Relaxed surfaces of BiMoO4 (P-1)

Miller indices refer to the conventional cell with roughly a = 5.3 Å, b = 5.4 Å, c = 5.7 Å, alpha = 91.0°, beta = 92.4°, gamma = 97.0°. A slab's termination, or an adsorbate's site, needn't be the most stable one. Unless it was free, the lattice is the bulk crystal's, which may come from another functional.

A (-111) slab (16 Bi, 16 Mo and 64 O atoms), relaxed in r2SCAN:
96
Lattice="7.0821 0 0 0.6382 13.7813 0 0 0 26.8347" pbc="T T F"
O 3.45 4.434 7.082
O 7.31 11.326 7.083
O 3.62 0.886 7.701
O 0.398 7.777 7.7
O 6.113 5.236 7.857
O 2.891 12.127 7.858
O 1.03 1.308 8.42
Mo 4.481 4.228 8.409
O 4.89 8.199 8.419
Mo 1.259 11.12 8.41
O 5.761 2.754 8.542
O 2.539 9.644 8.542
Bi 6.102 0.592 8.574
Bi 2.879 7.483 8.573
Bi 0.897 3.563 8.655
Bi 4.758 10.453 8.656
Mo 2.596 0.032 8.763
Mo 6.456 6.923 8.762
O 2.989 3.39 9.536
O 6.849 10.281 9.537
O 4.459 5.816 9.553
O 1.238 12.707 9.555
O 0.821 5.803 9.687
O 4.681 12.693 9.688
O 2.733 0.716 10.629
O 6.593 7.607 10.628
O 5.971 0.804 10.687
O 2.75 7.693 10.687
O 0.429 3.064 10.851
O 4.289 9.954 10.851
Mo 0.952 6.487 11.539
Mo 4.813 13.378 11.54
Bi 2.679 2.902 11.628
O 4.84 3.706 11.634
Bi 6.54 9.793 11.628
O 1.618 10.597 11.634
O 2.41 5.217 11.826
Bi 4.422 6.017 11.772
O 6.271 12.107 11.827
Bi 1.201 12.907 11.774
Mo 6.17 2.408 12.042
Mo 2.949 9.299 12.042
O 6.868 5.75 12.624
O 3.647 12.64 12.625
O 4.692 1.154 12.658
O 1.469 8.044 12.656
O 0.587 1.269 13.017
O 4.447 8.16 13.017
O 6.35 3.063 13.817
O 3.128 9.954 13.817
O 2.245 3.179 14.177
O 3.928 5.474 14.21
O 6.106 10.069 14.178
O 0.707 12.364 14.211
Mo 0.766 1.924 14.792
Mo 4.626 8.815 14.792
O 1.304 6.006 15.008
O 5.165 12.897 15.008
Bi 6.374 5.207 15.061
Bi 3.153 12.097 15.063
O 2.097 0.626 15.201
Bi 4.257 1.43 15.207
O 5.956 7.517 15.201
Bi 1.035 8.32 15.206
Mo 2.761 4.736 15.295
Mo 6.622 11.626 15.296
O 6.508 1.269 15.984
O 3.285 8.16 15.984
O 0.966 3.529 16.148
O 4.825 10.42 16.148
O 4.204 3.616 16.206
O 0.982 10.507 16.207
O 2.894 5.421 17.147
O 6.754 12.311 17.148
O 3.948 0.942 17.298
O 6.336 5.407 17.28
O 0.726 7.833 17.298
O 3.115 12.298 17.281
Mo 4.34 4.3 18.072
Mo 1.118 11.191 18.073
Bi 6.039 0.77 18.179
Bi 2.817 7.66 18.179
O 1.175 1.579 18.293
Bi 0.835 3.74 18.261
O 5.036 8.469 18.293
Bi 4.695 10.63 18.262
Mo 2.456 0.104 18.425
O 5.907 3.024 18.415
Mo 6.316 6.994 18.424
O 2.685 9.915 18.416
O 4.683 5.987 18.977
O 1.462 12.878 18.978
O 3.316 3.446 19.134
O 7.177 10.336 19.135
O 7.346 6.787 19.752
O 4.125 13.679 19.753

A (10-1) slab (12 Bi, 12 Mo and 48 O atoms), relaxed in r2SCAN:
72
Lattice="8.8796 0 0 -3.2534 9.1782 0 0 0 25.571" pbc="T T F"
O 0.075 3.802 6.942
O 2.888 8.391 6.942
O 2.984 3.937 7.248
O 5.797 8.526 7.248
Bi 4.379 2.337 7.662
Bi -1.688 6.926 7.662
Mo 1.351 4.417 7.891
Mo 4.164 9.006 7.891
O 7.12 1.576 7.977
O 1.053 6.165 7.977
O 2.871 1.1 8.395
O 5.684 5.689 8.396
O 4.994 3.106 9.508
O 1.085 3.765 9.537
O -1.073 7.695 9.507
O 3.898 8.354 9.537
Bi 7.732 2.83 9.98
Bi 1.665 7.42 9.981
Mo 2.225 0.532 10.116
Mo 5.038 5.121 10.116
O 0.309 1.002 10.196
O 3.122 5.591 10.195
O 4.131 0.33 10.736
O 6.944 4.919 10.736
O 6.531 1.578 11.245
O 2.73 2.207 11.2
O 0.464 6.167 11.245
O 5.543 6.796 11.2
Mo 4.657 2.009 11.615
Mo -1.41 6.598 11.615
Bi 2.058 4.335 11.68
Bi 4.871 8.924 11.68
O 4.518 4.003 11.849
O -1.549 8.592 11.849
O -0.187 3.199 12.211
O 2.627 7.788 12.211
O 4.612 1.676 13.36
O -1.454 6.265 13.36
O -0.092 0.872 13.722
O 2.721 5.461 13.722
Bi 2.368 0.54 13.891
Bi 5.181 5.129 13.891
Mo -0.231 2.866 13.956
Mo 2.582 7.455 13.956
O 6.775 3.297 14.326
O 0.708 7.886 14.326
O 1.696 2.667 14.371
O 4.509 7.256 14.371
O 0.295 4.545 14.835
O 3.108 9.134 14.835
O 4.117 3.872 15.376
O -1.95 8.461 15.375
Mo 2.201 4.342 15.455
Mo 5.014 8.931 15.455
Bi 5.573 2.044 15.59
Bi -0.493 6.633 15.591
O 3.341 1.11 16.034
O 6.154 5.699 16.034
O -0.567 1.769 16.064
O 2.245 6.358 16.063
O 1.555 3.775 17.175
O 4.368 8.364 17.176
O 6.186 3.299 17.594
O 0.119 7.888 17.594
Mo 3.075 0.458 17.68
Mo 5.888 5.046 17.68
Bi 0.047 2.538 17.909
Bi 2.86 7.127 17.909
O 1.442 0.937 18.323
O 4.255 5.526 18.323
O 4.351 1.073 18.629
O -1.716 5.662 18.629

A (010) slab (8 Bi, 8 Mo and 32 O atoms), relaxed in r2SCAN:
48
Lattice="5.6866 0 0 -0.4532 10.5924 0 0 0 25.0128" pbc="T T F"
O 5.137 1.45 7.369
O 4.91 6.747 7.369
O 2.142 0.698 7.813
O 1.915 5.994 7.813
Bi 3.289 4.53 8.286
Bi 3.062 9.826 8.286
Mo 0.63 1.57 8.59
Mo 0.404 6.866 8.59
O 1.723 3.182 8.929
O 1.497 8.478 8.93
O 0.306 0.255 9.953
O 5.163 2.584 9.995
O 0.079 5.551 9.953
O 4.936 7.88 9.995
O 3.101 5.155 10.274
O 2.875 10.451 10.274
Bi 1.076 3.917 10.997
Bi 0.849 9.213 10.998
Mo 4.386 1.236 11.244
Mo 4.159 6.533 11.244
O 2.984 2.161 11.74
O 2.757 7.457 11.74
O 4.79 5.133 12.461
O 4.563 10.429 12.461
O -0.027 2.174 12.552
O -0.254 7.471 12.551
O 1.779 5.146 13.273
O 1.552 10.442 13.273
Mo 0.604 0.774 13.769
Mo 0.377 6.071 13.769
Bi 3.687 3.39 14.015
Bi 3.46 8.686 14.015
O 1.661 2.152 14.739
O 1.435 7.448 14.739
O 5.287 4.723 15.018
O 5.06 10.019 15.018
O 4.684 1.756 15.06
O 4.457 7.052 15.059
O 3.039 4.125 16.083
O 2.813 9.421 16.083
Mo 4.359 0.441 16.422
Mo 4.133 5.737 16.422
Bi 1.474 2.777 16.727
Bi 1.247 8.073 16.727
O 2.847 1.313 17.199
O 2.621 6.609 17.2
O 5.539 0.56 17.644
O 5.313 5.857 17.644

A (101) slab (12 Bi, 12 Mo and 48 O atoms), relaxed in r2SCAN:
72
Lattice="9.2813 0 0 -3.6679 9.186 0 0 0 27.1634" pbc="T T F"
O 7.972 0.85 7.571
O 1.497 5.442 7.57
O -0.961 3.379 8.709
O 1.847 7.972 8.709
Mo 8.365 1.577 9.035
Mo 1.891 6.17 9.034
O 0.866 1.138 9.212
Bi 5.339 3.645 9.245
O 3.673 5.73 9.212
Bi -1.136 8.238 9.244
O 6.373 1.823 9.7
O -0.102 6.416 9.7
O 3.863 0.337 10.239
O 6.67 4.93 10.239
O 7.902 0.162 10.418
Mo -0.735 4.58 10.419
O 1.427 4.755 10.418
Mo 2.072 9.173 10.419
Bi 1.993 2.557 10.757
Bi 4.8 7.149 10.757
O -0.228 2.825 11.083
O 4.319 3.369 11.072
O 2.578 7.418 11.083
O -2.155 7.962 11.072
O 5.961 0.632 12.343
O -0.514 5.225 12.343
O 1.726 1.168 12.493
O 4.532 5.761 12.493
Bi 7.991 1.205 12.764
O 6.445 3.4 12.849
Bi 1.516 5.798 12.764
O -0.029 7.994 12.849
Mo 4.764 3.825 12.919
Mo -1.71 8.418 12.919
O 2.427 3.694 12.973
O 5.234 8.287 12.973
Mo 1.869 2.245 14.244
O 4.206 2.376 14.19
Mo 4.676 6.838 14.244
O -2.268 6.969 14.191
O 0.188 2.67 14.314
O 2.995 7.263 14.314
Bi 5.117 0.272 14.4
Bi -1.357 4.865 14.4
O 2.101 0.309 14.67
O 4.908 4.902 14.67
O 7.147 0.845 14.82
O 0.673 5.438 14.821
O 2.314 2.701 16.091
O 6.862 3.245 16.081
O 5.121 7.294 16.092
O 0.387 7.838 16.081
Bi 4.641 3.514 16.406
Bi -1.834 8.106 16.406
O 5.207 1.315 16.745
Mo 7.368 1.491 16.744
O -1.268 5.908 16.745
Mo 0.894 6.083 16.744
O -0.036 1.14 16.925
O 2.77 5.733 16.924
O 0.261 4.247 17.464
O 3.068 8.84 17.463
Bi 1.295 2.425 17.919
Bi 4.101 7.018 17.919
O 2.96 0.34 17.951
O 5.767 4.933 17.951
Mo -1.732 4.493 18.129
Mo 1.075 9.086 18.129
O 7.594 2.691 18.454
O 1.12 7.284 18.454
O 5.136 0.628 19.593
O -1.338 5.221 19.593

A (11-1) slab (16 Bi, 16 Mo and 64 O atoms), relaxed in r2SCAN with the first 36 atoms held:
96
Lattice="7.9995 0 0 -0.2973 13.1196 0 0 0 26.7185" pbc="T T F"
O 7.054 1.04 11.537
O 2.905 7.6 11.537
Mo 0.937 0.528 11.671
Bi 3.089 3.49 11.698
Mo 4.788 7.088 11.671
Bi 6.941 10.05 11.698
Bi 4.801 0.052 11.954
Mo 6.954 3.015 11.982
Bi 0.653 6.612 11.954
Mo 2.805 9.575 11.982
O 0.837 2.502 12.116
O 4.688 9.062 12.116
O 5.005 2.651 12.525
O 0.857 9.211 12.525
O 7.458 4.801 12.67
O 3.31 11.361 12.67
O 1.379 0.031 13.297
O 5.23 6.591 13.297
O 2.457 5.283 13.422
O 6.308 11.842 13.422
O 4.378 0.513 14.049
O 0.229 7.072 14.049
O 6.83 2.662 14.194
O 2.682 9.222 14.194
O 3 2.811 14.603
O 6.851 9.371 14.603
Mo 4.882 2.299 14.737
Mo 0.734 8.859 14.737
Bi 7.035 5.261 14.764
Bi 2.886 11.821 14.764
Bi 0.747 1.824 15.02
Mo 2.899 4.786 15.048
Bi 4.598 8.384 15.02
Mo 6.75 11.346 15.048
O 4.782 4.274 15.182
O 0.633 10.833 15.182
O 2.56 1.585 7.38
O 6.411 8.144 7.38
O 0.441 3.853 7.832
O 4.292 10.413 7.832
O 2.636 5.616 7.988
O 6.487 12.175 7.988
Bi 7.426 1.91 8.473
Bi 3.277 8.469 8.473
Mo 1.06 5.31 8.694
Mo 4.911 11.87 8.694
O 5.039 0.75 8.84
O 0.89 7.31 8.841
Mo 3.105 1.222 8.934
Mo 6.956 7.782 8.934
Bi 5.11 4.585 8.995
O 7.041 5.816 8.969
Bi 0.962 11.145 8.995
O 2.893 12.376 8.969
O 1.025 1.134 9.549
O 4.875 7.694 9.549
O 3.636 3.002 9.64
O 7.486 9.561 9.64
O 6.603 3.232 9.955
O 2.454 9.791 9.956
O 1.41 4.8 10.337
O 5.261 11.36 10.337
O 4.515 5.25 10.882
O 0.367 11.81 10.882
O 2.879 0.967 11.168
O 6.73 7.527 11.168
O 0.958 4.347 15.55
O 4.809 10.906 15.55
O 7.32 0.064 15.837
O 3.172 6.624 15.836
O 2.426 0.513 16.381
O 6.277 7.073 16.382
O 5.233 2.082 16.763
O 1.084 8.642 16.763
O 0.201 2.312 17.079
O 4.052 8.872 17.078
O 2.812 4.18 17.169
O 6.662 10.739 17.169
Bi 6.726 0.729 17.724
O 0.646 6.058 17.75
Bi 2.577 7.289 17.724
O 4.497 12.617 17.75
Mo 0.731 4.092 17.784
Mo 4.582 10.651 17.785
O 6.797 4.563 17.878
O 2.648 11.123 17.878
Mo 2.776 0.004 18.025
Mo 6.627 6.564 18.025
Bi 4.41 3.405 18.245
Bi 0.261 9.964 18.246
O 5.051 6.258 18.731
O 0.903 12.819 18.73
O 3.395 1.461 18.886
O 7.246 8.021 18.886
O 1.277 3.729 19.338
O 5.127 10.288 19.339

A (10-1) slab (12 Bi, 12 Mo and 48 O atoms), relaxed in r2SCAN:
72
Lattice="8.8796 0 0 -3.2534 9.1782 0 0 0 27.3112" pbc="T T F"
O -1.025 3.06 7.289
O 1.787 7.649 7.29
O 7.962 0.658 8.82
O 1.895 5.247 8.82
Mo 7.782 2.648 8.908
Mo 1.715 7.238 8.909
Bi 1.561 0.335 9.058
Bi 4.374 4.925 9.058
O 5.828 3.061 9.21
O -0.239 7.65 9.21
O 0.843 2.413 9.52
O 3.656 7.002 9.52
O -0.618 4.284 9.962
O 2.195 8.873 9.962
O 3.257 3.55 10.142
O -2.81 8.139 10.142
Mo 1.335 4.101 10.357
Mo 4.148 8.69 10.357
Bi 4.886 1.868 10.733
Bi -1.18 6.457 10.733
O 7.163 1.595 11.008
O 1.097 6.184 11.007
O 2.406 0.78 11.156
O 5.219 5.369 11.156
O 1.208 3.755 12.09
O 4.021 8.344 12.09
O 5.193 3.093 12.594
O -0.874 7.682 12.593
Bi 7.88 2.724 12.737
Bi 1.813 7.313 12.737
Mo 2.273 0.526 12.944
Mo 5.086 5.115 12.944
O 4.316 0.492 13.215
O 0.39 0.995 13.157
O -1.75 5.081 13.215
O 3.203 5.584 13.157
O 2.739 2.017 14.096
O 5.553 6.606 14.096
O 6.666 1.514 14.154
O 0.599 6.103 14.154
Mo 4.782 1.983 14.367
Mo -1.284 6.572 14.367
Bi 1.989 4.374 14.574
Bi 4.802 8.963 14.574
O 4.676 4.004 14.718
O -1.39 8.593 14.718
O -0.219 3.343 15.221
O 2.594 7.931 15.221
O 4.65 1.728 16.155
O -1.416 6.318 16.155
O -0.107 0.914 16.304
O 2.706 5.503 16.304
Bi 2.17 0.64 16.578
Bi 4.983 5.229 16.578
Mo -0.346 2.997 16.954
Mo 2.467 7.586 16.954
O 6.612 3.548 17.169
O 0.545 8.137 17.17
O 1.608 2.814 17.349
O 4.421 7.403 17.349
O 6.212 0.096 17.791
O 0.146 4.685 17.791
O 4.041 4.037 18.101
O -2.025 8.626 18.101
Bi 5.495 2.173 18.253
Bi -0.572 6.762 18.253
Mo 2.087 4.449 18.403
Mo 4.9 9.038 18.403
O 7.974 1.85 18.491
O 1.907 6.439 18.491
O 2.015 4.038 20.022
O 4.828 8.627 20.022

A (001) slab (8 Bi, 8 Mo and 32 O atoms), relaxed in r2SCAN:
48
Lattice="7.0821 0 0 0.1231 7.9985 0 0 0 24.7447" pbc="T T F"
O 0.414 2.687 7.119
O 4.016 6.686 7.118
O 4.843 3.411 7.364
O 1.363 7.411 7.364
Bi 2.922 3.242 8.124
Bi 6.524 7.241 8.124
Mo 6.426 3.095 8.364
Mo 2.946 7.094 8.363
O 2.926 1.068 8.861
O 6.528 5.068 8.862
O 5.991 1.319 9.192
O 2.511 5.318 9.192
O 0.637 3.264 9.928
O 4.24 7.264 9.927
O 4.184 3.088 9.968
O 0.704 7.088 9.968
Mo 4.103 1.123 10.52
Mo 0.624 5.123 10.52
Bi 0.471 1.021 11.103
Bi 4.073 5.02 11.103
O 2.892 1.425 11.747
O 6.494 5.424 11.747
O 5.542 0.632 11.782
O 2.063 4.631 11.782
O 7.021 2.868 12.998
O 4.37 3.662 12.963
O 3.541 6.868 12.998
O 0.89 7.661 12.963
Bi 2.359 3.273 13.641
Bi 5.962 7.272 13.641
Mo 5.809 3.17 14.225
Mo 2.329 7.17 14.225
O 2.192 1.029 14.818
O 5.728 1.205 14.776
O 5.795 5.028 14.817
O 2.249 5.204 14.776
O 3.921 2.975 15.552
O 0.442 6.974 15.552
O 6.986 3.225 15.883
O 3.507 7.225 15.883
Mo 3.486 1.199 16.382
Mo 7.089 5.198 16.381
Bi 6.99 1.052 16.62
Bi 3.511 5.051 16.62
O 5.07 0.882 17.381
O 1.59 4.882 17.381
O 2.416 1.607 17.627
O 6.019 5.606 17.626

A (011) slab (12 Bi, 12 Mo and 48 O atoms), relaxed in r2SCAN:
72
Lattice="9.2813 0 0 3.6935 9.0101 0 0 0 26.1901" pbc="T T F"
O 5.486 1.505 7.428
O 2.692 6.01 7.429
Bi 2.336 2.341 7.747
Bi 8.824 6.846 7.748
O 1.722 0.386 8.112
O 8.209 4.891 8.112
Mo 5.685 1.934 9.065
O 7.772 1.922 9.104
O 10.231 3.196 9.102
Mo 2.891 6.439 9.065
O 4.978 6.427 9.104
O 7.438 7.701 9.102
O 3.709 2.399 9.292
O 10.196 6.904 9.293
Mo 8.385 3.648 9.505
Mo 5.591 8.153 9.505
O 6.23 3.693 9.721
O 3.436 8.198 9.721
O 5.838 0.553 10.337
O 3.044 5.058 10.337
O 1.901 0.592 10.826
O 8.388 5.097 10.826
Bi 7.994 0.475 11.179
Bi 2.266 2.967 11.227
Bi 5.2 4.979 11.179
Bi 8.753 7.472 11.227
O 8.767 2.804 11.439
O 5.973 7.309 11.439
O 4.34 3.039 11.998
O 10.828 7.544 11.998
Mo 8.483 4.245 12.686
Mo 5.689 8.75 12.686
O 10.631 4.413 12.822
O 7.837 8.918 12.822
O 0.286 0.054 13.033
O 6.773 4.559 13.032
O 6.373 1.482 13.158
O 3.579 5.986 13.157
O 2.516 1.627 13.368
O 9.003 6.132 13.368
Mo 4.664 1.796 13.504
Mo 11.151 6.301 13.504
O 8.806 3.001 14.192
O 6.012 7.506 14.192
O 4.38 3.236 14.751
O 10.867 7.741 14.751
Bi 7.946 1.061 15.011
Bi 1.599 3.073 14.963
Bi 5.152 5.566 15.011
Bi 8.087 7.578 14.963
O 4.759 0.943 15.364
O 11.246 5.448 15.364
O 0.821 0.982 15.853
O 7.308 5.487 15.853
O 6.917 2.347 16.469
O 4.123 6.852 16.469
Mo 4.761 2.393 16.685
Mo 11.249 6.898 16.685
O 9.438 3.642 16.898
O 6.644 8.147 16.897
O 2.915 2.844 17.088
O 5.375 4.118 17.086
Mo 7.462 4.107 17.125
O 9.402 7.349 17.088
Mo 4.668 8.612 17.125
O 11.862 8.623 17.086
O 4.937 1.149 18.078
O 11.425 5.654 18.078
Bi 1.529 3.699 18.443
Bi 8.016 8.204 18.442
O 1.174 0.03 18.762
O 7.661 4.535 18.762

A (2-11) slab (20 Bi, 20 Mo and 80 O atoms), relaxed in r2SCAN:
120
Lattice="9.2813 0 0 -1.748 15.4242 0 0 0 26.1036" pbc="T T F"
O 2.732 1.451 7.53
O 1.858 9.163 7.53
O 1.508 6.46 7.683
O 0.634 14.173 7.682
Bi -0.137 2.2 7.83
O 4.529 3.708 7.783
Bi -1.01 9.912 7.83
O 3.656 11.42 7.783
O 1.272 3.617 8.233
O 0.398 11.329 8.233
Mo 3.093 3.204 8.589
Mo 2.219 10.916 8.589
Mo 2.84 0.021 8.678
Mo 1.966 7.733 8.678
O 3.756 7.417 8.945
O 2.881 15.129 8.945
O 0.692 0.643 8.981
O -0.181 8.355 8.981
O 7.963 2.709 9.5
O 7.089 10.421 9.5
O 8.264 5.467 9.638
O 7.39 13.179 9.638
Bi 6.031 1.503 9.744
Bi 5.157 9.215 9.744
Bi 5.241 5.624 9.825
Bi 4.367 13.336 9.825
O 3.403 1.899 9.918
O 3.224 4.662 9.94
O 2.529 9.611 9.918
O 2.35 12.374 9.94
O 6.474 7.567 10.125
O 5.6 15.28 10.125
Mo -0.792 7.24 10.494
O 1.358 7.176 10.494
O 0.484 14.888 10.494
Mo -1.666 14.952 10.494
Mo 8.326 4.123 10.975
Mo 7.452 11.835 10.975
O 6.2 4.062 11.141
O 5.326 11.774 11.141
O 0.718 3.592 11.256
O -0.155 11.304 11.255
O 4.33 6.356 11.717
O 3.456 14.068 11.717
Bi 2.274 5.435 11.761
Bi 1.4 13.147 11.76
O 5.592 1.42 11.855
O 4.719 9.132 11.855
O 0.37 0.729 12.006
O 8.381 5.768 11.996
O -0.505 8.441 12.006
O 7.507 13.48 11.996
Bi 2.42 1.551 12.115
Bi 1.546 9.263 12.115
O 3.96 3.614 12.607
O 3.086 11.326 12.607
O 7.731 3.132 12.817
O 6.857 10.844 12.817
Mo 5.622 3.195 12.919
Mo 4.748 10.907 12.919
Mo 4.693 7.626 13.185
Mo 3.819 15.338 13.185
O 2.584 7.689 13.287
O 1.71 15.401 13.287
O 6.354 7.207 13.496
O 5.48 14.919 13.496
Bi 8.769 1.558 13.988
Bi 7.895 9.27 13.988
O 1.538 2.38 14.097
O 1.933 5.053 14.108
O 0.663 10.092 14.097
O 1.059 12.765 14.107
O 5.596 1.688 14.249
O 4.722 9.4 14.249
Bi 8.04 5.385 14.343
Bi 7.166 13.097 14.343
O 5.985 4.465 14.387
O 5.111 12.177 14.387
O 0.314 7.229 14.848
O -0.559 14.941 14.848
O 4.114 6.759 14.963
O 3.24 14.471 14.963
Mo 1.988 6.698 15.129
Mo 1.114 14.41 15.129
O -0.325 3.644 15.61
Mo 1.825 3.58 15.609
Mo 0.951 11.293 15.609
O -1.199 11.357 15.61
O 3.84 3.253 15.978
O 2.966 10.966 15.978
O 7.786 1.21 16.185
O 7.09 6.159 16.164
O 6.911 8.922 16.185
O 6.216 13.871 16.164
Bi 5.073 5.197 16.279
Bi 4.199 12.909 16.279
Bi 5.157 1.605 16.36
Bi 4.283 9.317 16.36
O 2.051 5.353 16.465
O 1.176 13.065 16.465
O 3.226 0.4 16.604
O 2.351 8.112 16.604
O 1.215 2.466 17.122
O 0.34 10.178 17.122
O 6.559 3.404 17.159
O 5.685 11.116 17.159
Mo 8.348 3.087 17.425
Mo 7.474 10.8 17.425
Mo 7.221 7.617 17.515
Mo 6.347 15.329 17.515
O -0.239 7.204 17.871
O -1.113 14.916 17.871
Bi 2.044 0.909 18.274
O 5.785 7.113 18.321
Bi 1.169 8.621 18.274
O 4.911 14.825 18.321
O -0.475 4.36 18.421
O -1.349 12.072 18.421
O 8.457 1.658 18.574
O 7.583 9.37 18.574

A (3-12) slab (16 Bi, 16 Mo and 64 O atoms), relaxed in r2SCAN:
96
Lattice="9.2813 0 0 1.9327 11.9312 0 0 0 28.3255" pbc="T T F"
O 8.063 1.85 7.519
O 8.326 4.558 7.984
Bi 5.466 5.226 8.381
O 10.142 6.7 8.654
Mo 8.432 2.904 8.776
O 7.307 9.581 9.041
O 0.921 2.564 9.07
O 6.258 3.422 9.134
O 6.867 6.543 9.063
Mo 8.689 6.085 9.348
O 5.397 0.484 9.48
Bi 2.489 0.733 9.792
O 3.654 2.459 10.128
Bi 2.284 4.291 10.16
O 4.351 5.356 10.163
O 7.744 1.947 10.338
Mo 7.401 10.617 10.349
O 9.022 4.577 10.435
Mo 5.732 2.082 10.475
O 9.462 10.258 10.62
O 4.655 8.071 10.772
O 5.481 11.042 10.819
O 8.815 7.339 10.911
Bi 1.429 8.351 10.995
O 1.493 1.04 11.614
Bi 8.327 0.015 11.658
O 6.143 0.318 11.825
Mo 4.741 6.487 11.814
O 3.038 10.086 11.8
O 2.533 6.354 11.872
O 5.717 2.963 12
O 6.397 5.926 12.002
Mo 4.712 9.598 12.065
O 7.061 9.663 12.092
O 1.901 3.721 12.158
Bi 8.086 4.021 12.65
Bi 7.978 7.731 12.964
O 4.895 7.984 13.131
O 10.061 8.488 13.066
Mo 1.884 2.05 13.225
O 9.364 5.582 13.423
O 3.502 1.494 13.55
Mo 1.991 5.357 13.52
O 4.136 5.421 13.529
O 9.138 2.299 13.589
O 5.183 10.584 13.705
O 10.01 11.276 13.758
Bi 7.251 11.392 13.801
Bi 4.997 3.552 14.52
O 2.238 3.667 14.564
O 7.064 4.36 14.616
O 1.177 0.714 14.733
O 6.813 1.518 14.771
O 8.112 9.523 14.793
Mo 10.257 9.586 14.801
O 2.883 9.362 14.899
Mo 8.431 0.963 15.097
O 7.353 6.96 15.19
O 2.187 6.456 15.255
Bi 4.27 7.212 15.357
Bi 4.162 10.922 15.671
O 5.187 5.281 16.228
O 10.348 11.223 16.163
O 4.598 0.05 16.321
Mo 7.536 5.346 16.256
O 5.85 9.018 16.321
O 4.172 2.694 16.497
O 9.21 4.858 16.52
Mo 7.507 8.457 16.507
O 9.716 8.592 16.451
O 8.821 1.973 16.707
Bi 1.987 2.997 16.664
Bi 1.539 6.592 17.327
O 3.433 7.604 17.411
O 6.767 3.903 17.502
O 7.593 6.872 17.549
O 2.785 4.686 17.701
Mo 4.584 0.93 17.846
O 3.227 10.367 17.886
O 2.572 1.066 17.984
Mo 4.848 4.326 17.972
O 6.66 0.551 18.192
O 7.897 9.587 18.159
Bi 9.964 10.649 18.16
Bi 7.824 2.277 18.529
O 4.921 2.527 18.841
Mo 3.559 8.858 18.973
O 5.99 11.521 19.187
O 0.113 0.448 19.252
O 4.941 5.361 19.28
O 5.38 8.4 19.26
Mo 1.883 0.108 19.545
O 2.105 8.245 19.667
Bi 6.781 9.717 19.941
O 3.922 10.385 20.338
O 2.252 1.162 20.802
